Relaxed structures: Pnnm CrB4(001) on Pnma IrSi(011)

3 cells of CrB4(001) on 2 of IrSi(011), with [010] along [100]; the film is strained by +1.4% and −0.3% in the plane and −0.1% along its normal. The learned potential PET-MAD placed the film on the substrate, for up to three pairs of terminations. DFT then relaxed up to 6 Å on each side of the interface, with the rest of the substrate held and the rest of the film rigid, and the same atoms of each slab alone.

The interface (84 B, 21 Cr, 32 Ir and 32 Si atoms), relaxed in r2SCAN+rVV10:
169
Lattice="5.5291 0 0 0 14.0756 0 0 0 33.6" pbc="T T F"
Si 1.788 1.014 6.847
Si 1.788 8.051 6.847
Si 0.975 4.537 6.85
Si 0.975 11.574 6.85
Ir 2.784 3.061 7.476
Ir 5.508 6.583 7.48
Ir 2.784 10.098 7.476
Ir 5.508 13.62 7.48
Ir 0.074 2.496 7.692
Ir 2.689 6.018 7.702
Ir 0.074 9.534 7.692
Ir 2.689 13.055 7.702
Si 3.812 1.033 8.351
Si 4.481 4.549 8.356
Si 3.812 8.07 8.351
Si 4.481 11.587 8.356
Si 1.733 2.49 9.498
Si 1.025 6.008 9.502
Si 1.733 9.528 9.498
Si 1.025 13.046 9.502
Ir 0.002 0.98 10.297
Ir 2.757 4.497 10.297
Ir 0.002 8.018 10.297
Ir 2.757 11.535 10.297
Ir 2.779 0.499 10.48
Ir 5.511 4.019 10.487
Ir 2.779 7.537 10.48
Ir 5.511 11.057 10.487
Si 3.754 2.514 11.306
Si 4.536 6.035 11.307
Si 3.754 9.552 11.306
Si 4.536 13.073 11.307
Si 1.023 7.483 12.346
Si 1.729 11.032 12.348
Si 0.993 0.495 12.369
Si 1.739 3.979 12.358
Ir 2.778 6.023 13.109
Ir 5.509 9.531 13.063
Ir 2.757 13.067 13.092
Ir 5.488 2.521 13.159
Ir 0.012 5.542 13.483
Ir 2.741 9.053 13.453
Ir 0 12.617 13.547
Ir 2.709 2.046 13.555
Si 3.8 4.072 14.15
Si 3.816 11.088 14.107
Si 4.461 0.559 14.215
Si 4.502 7.569 14.201
Si 1.731 5.601 15.23
Si 0.994 9.079 15.2
Si 0.923 2.054 15.318
Si 1.763 12.662 15.255
Ir 2.795 7.704 16.145
Ir 2.776 0.652 16.214
Ir 2.672 3.497 16.185
Ir 5.484 4.082 16.244
Ir 2.768 10.524 16.177
Ir 0.052 11.088 16.183
Ir 0.021 0.013 16.362
Ir 0.062 7.034 16.388
Si 3.619 5.646 16.774
Si 4.564 9.126 16.828
Si 3.668 12.585 16.777
Si 4.432 2.146 17.094
B 5.214 5.75 18.349
B 5.225 10.469 18.32
B 3.218 3.505 18.416
Cr 1.504 4.597 18.43
B 5.11 7.923 18.38
B 3.29 8.126 18.359
Cr 1.489 9.188 18.356
B 3.398 10.161 18.36
B 3.462 0.574 18.457
B 5.243 0.778 18.466
B 4.97 3.893 18.456
B 4.948 13.132 18.504
Cr 1.54 13.853 18.492
B 3.6 5.224 18.676
B 3.282 12.87 18.669
B 0.491 3.273 19.75
B 2.466 1.136 19.797
B 0.77 1.416 19.759
Cr 4.264 2.178 19.769
B 2.192 2.953 19.758
B 2.475 5.843 19.841
B 0.78 6.109 19.827
B 2.23 7.645 19.778
B 0.51 7.934 19.83
B 2.448 10.485 19.796
B 0.723 10.729 19.77
B 0.496 12.567 19.805
Cr 4.253 6.873 19.945
Cr 4.249 11.526 19.908
B 2.19 12.296 19.854
B 3.522 0.61 21.223
B 5.251 0.887 21.215
B 3.246 3.454 21.219
B 4.976 3.743 21.225
Cr 1.486 4.509 21.233
B 5.258 5.57 21.239
B 3.248 8.164 21.236
B 4.976 8.444 21.24
Cr 1.482 9.21 21.225
B 3.517 9.966 21.231
B 5.246 10.249 21.236
B 4.981 13.128 21.235
Cr 1.487 13.909 21.236
B 3.539 5.268 21.253
B 3.26 12.856 21.258
B 2.492 1.107 22.655
B 0.769 1.403 22.656
Cr 4.251 2.17 22.656
B 2.205 2.938 22.656
B 0.481 3.233 22.655
B 2.492 5.799 22.655
B 0.769 6.095 22.656
Cr 4.251 6.862 22.656
B 2.205 7.63 22.656
B 0.481 7.925 22.655
B 2.492 10.491 22.655
B 0.769 10.787 22.656
Cr 4.251 11.553 22.656
B 2.205 12.322 22.656
B 0.481 12.617 22.655
Cr 1.487 4.519 24.04
Cr 1.487 9.21 24.04
Cr 1.487 13.902 24.04
B 3.545 0.574 24.058
B 5.258 0.898 24.054
B 3.245 3.445 24.057
B 4.958 3.765 24.058
B 3.545 5.266 24.058
B 5.258 5.59 24.054
B 3.245 8.137 24.057
B 4.958 8.457 24.058
B 3.545 9.958 24.058
B 5.258 10.281 24.054
B 3.245 12.829 24.057
B 4.958 13.149 24.058
Cr 4.252 2.169 25.446
Cr 4.252 6.861 25.446
Cr 4.252 11.553 25.446
B 2.485 1.105 25.508
B 0.768 1.44 25.53
B 2.207 2.901 25.534
B 0.491 3.233 25.506
B 2.485 5.797 25.508
B 0.768 6.131 25.53
B 2.207 7.593 25.534
B 0.491 7.925 25.506
B 2.485 10.489 25.508
B 0.768 10.823 25.53
B 2.207 12.285 25.534
B 0.491 12.617 25.506
B 3.616 0.474 26.687
B 4.891 3.863 26.689
B 3.616 5.166 26.687
B 4.891 8.555 26.689
B 3.616 9.858 26.687
B 4.891 13.246 26.689
B 5.246 0.813 26.767
B 3.26 3.526 26.773
Cr 1.488 4.515 26.756
B 5.246 5.505 26.767
B 3.26 8.217 26.773
Cr 1.488 9.207 26.756
B 5.246 10.197 26.767
B 3.26 12.909 26.773
Cr 1.488 13.898 26.756

The strained slab of Pnnm CrB4(001) alone (84 B and 21 Cr atoms), relaxed in r2SCAN+rVV10:
105
Lattice="5.5291 0 0 0 14.0756 0 0 0 21.6" pbc="T T F"
B 5.275 0.857 6.641
B 3.248 3.58 6.64
B 5.275 5.549 6.641
B 3.248 8.271 6.64
B 5.275 10.241 6.641
B 3.248 12.964 6.64
Cr 1.497 4.565 6.715
Cr 1.497 9.257 6.715
Cr 1.497 13.949 6.715
B 3.651 0.511 6.752
B 4.872 3.926 6.751
B 3.651 5.203 6.752
B 4.872 8.617 6.751
B 3.651 9.894 6.752
B 4.872 13.31 6.751
B 2.49 1.153 7.947
B 0.802 1.492 7.913
B 2.191 2.945 7.913
B 0.503 3.284 7.947
B 2.49 5.845 7.947
B 0.802 6.184 7.913
B 2.191 7.637 7.913
B 0.503 7.976 7.947
B 2.49 10.537 7.947
B 0.802 10.876 7.913
B 2.191 12.329 7.913
B 0.503 12.668 7.947
Cr 4.261 2.219 7.952
Cr 4.261 6.911 7.952
Cr 4.261 11.603 7.952
B 3.543 0.636 9.388
B 5.27 0.943 9.385
B 3.252 3.495 9.385
B 4.98 3.803 9.388
Cr 1.497 4.565 9.415
B 3.543 5.328 9.388
B 5.27 5.635 9.385
B 3.252 8.187 9.385
B 4.98 8.494 9.388
Cr 1.497 9.257 9.415
B 3.543 10.02 9.388
B 5.27 10.327 9.385
B 3.252 12.879 9.385
B 4.98 13.186 9.388
Cr 1.497 13.949 9.415
B 2.502 1.156 10.803
B 0.779 1.452 10.804
Cr 4.261 2.219 10.804
B 2.215 2.987 10.804
B 0.491 3.282 10.803
B 2.502 5.848 10.803
B 0.779 6.144 10.804
Cr 4.261 6.911 10.804
B 2.215 7.679 10.804
B 0.491 7.974 10.803
B 2.502 10.54 10.803
B 0.779 10.836 10.804
Cr 4.261 11.603 10.804
B 2.215 12.371 10.804
B 0.491 12.666 10.803
B 3.555 0.624 12.206
B 5.268 0.947 12.201
B 3.255 3.494 12.205
B 4.968 3.814 12.206
Cr 1.496 4.568 12.188
B 3.555 5.316 12.206
B 5.268 5.639 12.201
B 3.255 8.186 12.205
B 4.968 8.506 12.206
Cr 1.496 9.26 12.188
B 3.555 10.008 12.206
B 5.268 10.331 12.201
B 3.255 12.878 12.205
B 4.968 13.198 12.206
Cr 1.496 13.952 12.188
Cr 4.261 2.219 13.594
Cr 4.261 6.911 13.594
Cr 4.261 11.602 13.594
B 2.495 1.154 13.656
B 0.778 1.489 13.678
B 2.217 2.95 13.681
B 0.501 3.282 13.654
B 2.495 5.846 13.656
B 0.778 6.181 13.678
B 2.217 7.642 13.681
B 0.501 7.974 13.654
B 2.495 10.538 13.656
B 0.778 10.873 13.678
B 2.217 12.334 13.681
B 0.501 12.666 13.654
B 3.626 0.524 14.835
B 4.901 3.912 14.837
B 3.626 5.216 14.835
B 4.901 8.604 14.837
B 3.626 9.908 14.835
B 4.901 13.296 14.837
B 5.256 0.862 14.915
B 3.27 3.575 14.92
Cr 1.498 4.564 14.904
B 5.256 5.554 14.915
B 3.27 8.267 14.92
Cr 1.498 9.256 14.904
B 5.256 10.246 14.915
B 3.27 12.959 14.92
Cr 1.498 13.948 14.904
